Relaxed crystal structures

Ag2MgF4 (Cmmm), relaxed in HSE06:
{"group": "Cmmm", "cell": {"a": 7.596, "b": 9.712, "c": 3.106}, "sites": [["Ag", "4e", 0.25, 0.25, 0], ["Mg", "2c", 0.5, 0, 0.5], ["F", "4g", 0.3295, 0, 0], ["F", "4j", 0, 0.2968, 0.5]]}

AgMgF3 (R-3c), relaxed in HSE06:
{"group": "R-3c", "cell": {"a": 5.562, "c": 13.672}, "sites": [["Ag", "6a", 0, 0, 0.25], ["Mg", "6b", 0, 0, 0], ["F", "18e", 0.5574, 0, 0.25]]}

MgSiF6 (R-3), relaxed in HSE06:
{"group": "R-3", "cell": {"a": 5.102, "c": 12.704}, "sites": [["Si", "3a", 0, 0, 0], ["Mg", "3b", 0, 0, 0.5], ["F", "18f", 0.2084, 0.3051, 0.0766]]}

SrMgF4 (Cmc21), relaxed in HSE06:
{"group": "Cmc2_1", "cell": {"a": 3.941, "b": 14.59, "c": 5.64}, "sites": [["Sr", "4a", 0.5, 0.341, 0.46], ["Mg", "4a", 0, 0.4164, 0.0143], ["F", "4a", 0, 0.299, 0.2044], ["F", "4a", 0, 0.3404, 0.7282], ["F", "4a", 0, 0.4661, 0.3498], ["F", "4a", 0.5, 0.4146, 0.0384]]}

Sr2MgF6 (I4/mmm), relaxed in HSE06:
{"group": "I4/mmm", "cell": {"a": 3.912, "c": 15.929}, "sites": [["Mg", "2a", 0, 0, 0], ["Sr", "4e", 0, 0, 0.342], ["F", "4c", 0, 0.5, 0], ["F", "4d", 0, 0.5, 0.25], ["F", "4e", 0, 0, 0.1216]]}

BaMg2F6 (Fm-3m), relaxed in HSE06:
{"group": "Fm-3m", "cell": {"a": 7.964}, "sites": [["Ba", "4a", 0, 0, 0], ["Mg", "8c", 0.25, 0.25, 0.25], ["F", "24d", 0, 0.25, 0.25]]}

PbMg2F6 (Fm-3m), relaxed in HSE06:
{"group": "Fm-3m", "cell": {"a": 7.862}, "sites": [["Pb", "4a", 0, 0, 0], ["Mg", "8c", 0.25, 0.25, 0.25], ["F", "24d", 0, 0.25, 0.25]]}

PbMg2F6 (P4/mmm), relaxed in HSE06:
{"group": "P4/mmm", "cell": {"a": 3.942, "c": 8.092}, "sites": [["Pb", "1a", 0, 0, 0], ["Mg", "2h", 0.5, 0.5, 0.2695], ["F", "1c", 0.5, 0.5, 0], ["F", "1d", 0.5, 0.5, 0.5], ["F", "4i", 0, 0.5, 0.2211]]}

PbMg2F6 (P4/mmm), relaxed in HSE06:
{"group": "P4/mmm", "cell": {"a": 5.609, "c": 3.96}, "sites": [["Pb", "1a", 0, 0, 0], ["Mg", "2e", 0, 0.5, 0.5], ["F", "2f", 0, 0.5, 0], ["F", "4k", 0.2304, 0.2304, 0.5]]}

NaMgF3 (Pm-3m), relaxed in PBEsol:
{"group": "Pm-3m", "cell": {"a": 3.907}, "sites": [["Na", "1a", 0, 0, 0], ["Mg", "1b", 0.5, 0.5, 0.5], ["F", "3c", 0, 0.5, 0.5]]}

MgSiF6 (Fm-3m), relaxed in HSE06:
{"group": "Fm-3m", "cell": {"a": 7.334}, "sites": [["Mg", "4a", 0, 0, 0], ["Si", "4b", 0.5, 0.5, 0.5], ["F", "24e", 0.2702, 0, 0]]}

Pb2MgF6 (I4/mmm), relaxed in HSE06:
{"group": "I4/mmm", "cell": {"a": 3.917, "c": 16.128}, "sites": [["Mg", "2a", 0, 0, 0], ["Pb", "4e", 0, 0, 0.3452], ["F", "4c", 0, 0.5, 0], ["F", "4d", 0, 0.5, 0.25], ["F", "4e", 0, 0, 0.1225]]}
